Relaxed structures from a DFT study of these cases:
- F in place of one Si atom 0.4 Å below the Sc-terminated ScSi(010) surface; axes c < a < b
- F in place of one Si atom 2.1 Å below the Sc-terminated ScSi(010) surface; axes c < a < b
- F in place of one Si atom 5.4 Å below the Sc-terminated ScSi(010) surface; axes c < a < b

They can include metastable forms, forms that only their symmetry keeps from distorting, and reference structures, such as a clean host or a free molecule. Many lattices were held, and may come from another functional. Learned potentials proposed many of the starting structures, and made any amorphous part.

A slab (1 F, 24 Sc and 23 Si atoms), relaxed in rev-vdW-DF2 with the first 16 atoms held:
48
Lattice="7.9506 0 0 -3.9753 7.3165 0 0 0 26.1" pbc="T T F"
Sc 1.988 2.744 5.5
Sc 5.963 2.744 5.5
Sc -1.988 6.402 5.5
Sc 1.988 6.402 5.5
Si 0 0.915 6.062
Si 3.975 0.915 6.062
Si 0 4.573 6.062
Si 3.975 4.573 6.062
Si 0 2.744 7.682
Si 3.975 2.744 7.682
Si 0 6.402 7.682
Si 3.975 6.402 7.682
Sc 1.988 0.915 8.244
Sc 5.963 0.915 8.244
Sc -1.988 4.573 8.244
Sc 1.988 4.573 8.244
Sc -0.003 2.743 10.432
Sc 3.973 2.744 10.432
Sc -0.003 6.401 10.429
Sc 3.973 6.401 10.429
Si 1.983 0.915 10.995
Si 5.963 0.914 10.998
Si -1.992 4.571 10.995
Si 1.987 4.572 10.998
Si 1.984 2.743 12.61
Si 5.959 2.743 12.61
Si -1.995 6.401 12.597
Si 1.989 6.401 12.608
Sc -0.004 0.917 13.208
Sc 3.973 0.911 13.168
Sc -0.003 4.575 13.168
Sc 3.971 4.569 13.208
Sc -1.983 6.401 15.337
Sc 1.98 2.732 15.366
Sc 5.955 2.754 15.366
Sc 1.993 6.401 15.365
Si 3.974 0.923 15.905
Si -0.002 4.563 15.905
Si -0.004 0.855 16.021
Si 3.97 4.631 16.021
Si 0.077 6.401 17.504
Si 3.951 2.732 17.594
Si -0.024 2.753 17.593
Sc 1.927 0.747 18.038
Sc 5.943 0.966 17.966
Sc 1.967 4.519 17.966
Sc -2.049 4.739 18.038
F -2.717 6.401 19.159

A slab (1 F, 24 Sc and 23 Si atoms), relaxed in rev-vdW-DF2 with the first 16 atoms held:
48
Lattice="7.9506 0 0 -3.9753 7.3165 0 0 0 26.1" pbc="T T F"
Sc 1.988 2.744 5.5
Sc 5.963 2.744 5.5
Sc -1.988 6.402 5.5
Sc 1.988 6.402 5.5
Si 0 0.915 6.062
Si 3.975 0.915 6.062
Si 0 4.573 6.062
Si 3.975 4.573 6.062
Si 0 2.744 7.682
Si 3.975 2.744 7.682
Si 0 6.402 7.682
Si 3.975 6.402 7.682
Sc 1.988 0.915 8.244
Sc 5.963 0.915 8.244
Sc -1.988 4.573 8.244
Sc 1.988 4.573 8.244
Sc -0.001 2.741 10.43
Sc 3.974 2.74 10.431
Sc -0.001 6.397 10.43
Sc 3.974 6.398 10.431
Si 1.99 0.91 10.996
Si 5.958 0.91 10.996
Si -1.994 4.571 10.997
Si 1.991 4.571 10.997
Si 1.993 2.742 12.603
Si 5.955 2.742 12.603
Si -1.993 6.397 12.611
Si 1.99 6.398 12.612
Sc -0.001 0.918 13.167
Sc 3.974 0.9 13.2
Sc -0.002 4.577 13.152
Sc 3.973 4.567 13.223
Sc 2.016 2.727 15.349
Sc 5.93 2.727 15.349
Sc -2.004 6.39 15.376
Sc 2 6.39 15.376
Si -0.002 0.865 15.889
Si -0.003 4.591 15.867
Si 3.973 0.877 15.982
Si 3.973 4.592 16.075
Si -0.003 2.787 17.411
Si -0.002 6.382 17.628
Si 3.973 2.637 17.681
Sc 1.723 0.809 18.044
Sc 6.222 0.809 18.044
Sc -1.958 4.476 17.972
Sc 1.953 4.476 17.972
F -0.002 0.161 19.15

A slab (1 F, 24 Sc and 23 Si atoms), relaxed in rev-vdW-DF2 with the first 16 atoms held:
48
Lattice="7.9506 0 0 -3.9753 7.3165 0 0 0 26.1" pbc="T T F"
Sc 1.988 2.744 5.5
Sc 5.963 2.744 5.5
Sc -1.988 6.402 5.5
Sc 1.988 6.402 5.5
Si 0 0.915 6.062
Si 3.975 0.915 6.062
Si 0 4.573 6.062
Si 3.975 4.573 6.062
Si 0 2.744 7.682
Si 3.975 2.744 7.682
Si 0 6.402 7.682
Si 3.975 6.402 7.682
Sc 1.988 0.915 8.244
Sc 5.963 0.915 8.244
Sc -1.988 4.573 8.244
Sc 1.988 4.573 8.244
Sc -0.002 2.743 10.434
Sc 3.973 2.738 10.42
Sc -0.002 6.406 10.434
Sc 3.973 6.41 10.42
Si 1.983 0.92 11.003
Si 5.959 0.912 11.003
Si -1.986 4.574 10.978
Si 1.984 4.575 10.995
Si 1.999 2.748 12.632
Si 5.963 2.75 12.601
Si -1.988 6.399 12.602
Si 1.999 6.402 12.632
Sc 3.996 4.575 13.106
Sc -0.006 0.933 13.199
Sc 3.969 0.9 13.199
Sc 0.011 4.575 13.177
F 4.475 4.577 15.106
Sc 1.917 2.711 15.403
Sc 5.823 2.802 15.369
Sc -2.128 6.348 15.369
Sc 1.917 6.439 15.403
Si -0.098 0.915 15.939
Si 3.878 0.92 15.938
Si -0.065 4.575 15.95
Si 3.866 2.742 17.618
Si -0.094 2.755 17.611
Si -0.094 6.396 17.61
Si 3.866 6.41 17.621
Sc 1.888 0.905 18.029
Sc 5.862 0.93 18.029
Sc -2.094 4.576 18.045
Sc 1.91 4.576 18.026

A slab (1 F, 24 Sc and 23 Si atoms), relaxed in rev-vdW-DF2 with the first 16 atoms held:
48
Lattice="7.9506 0 0 -3.9753 7.3165 0 0 0 26.1" pbc="T T F"
Sc 1.988 2.744 5.5
Sc 5.963 2.744 5.5
Sc -1.988 6.402 5.5
Sc 1.988 6.402 5.5
Si 0 0.915 6.062
Si 3.975 0.915 6.062
Si 0 4.573 6.062
Si 3.975 4.573 6.062
Si 0 2.744 7.682
Si 3.975 2.744 7.682
Si 0 6.402 7.682
Si 3.975 6.402 7.682
Sc 1.988 0.915 8.244
Sc 5.963 0.915 8.244
Sc -1.988 4.573 8.244
Sc 1.988 4.573 8.244
Sc 0.014 2.743 10.428
Sc 3.963 2.744 10.413
Sc -0.002 6.415 10.438
Sc 3.973 6.388 10.438
Si 1.971 0.934 11.023
Si 5.965 0.927 11.001
Si -1.986 4.56 11
Si 1.971 4.553 11.023
Si 6.017 2.743 12.613
Si -1.971 6.395 12.614
Si 2.004 6.408 12.614
Sc 0.05 0.888 13.164
Sc 3.937 0.978 13.2
Sc 3.937 4.509 13.2
Sc 0.05 4.598 13.164
F 2.615 2.744 13.476
Sc 6.089 2.744 15.388
Sc -1.874 6.388 15.383
Sc 2.101 6.417 15.383
Sc 2.133 2.744 15.486
Si 0.135 0.916 15.928
Si 0.135 4.572 15.927
Si 4.095 0.917 15.959
Si 4.094 4.571 15.958
Si 0.118 2.744 17.641
Si 0.116 6.399 17.625
Si 4.092 6.406 17.625
Si 4.095 2.744 17.659
Sc 2.104 0.903 18.042
Sc 6.082 0.917 18.01
Sc -1.868 4.571 18.009
Sc 2.104 4.585 18.042
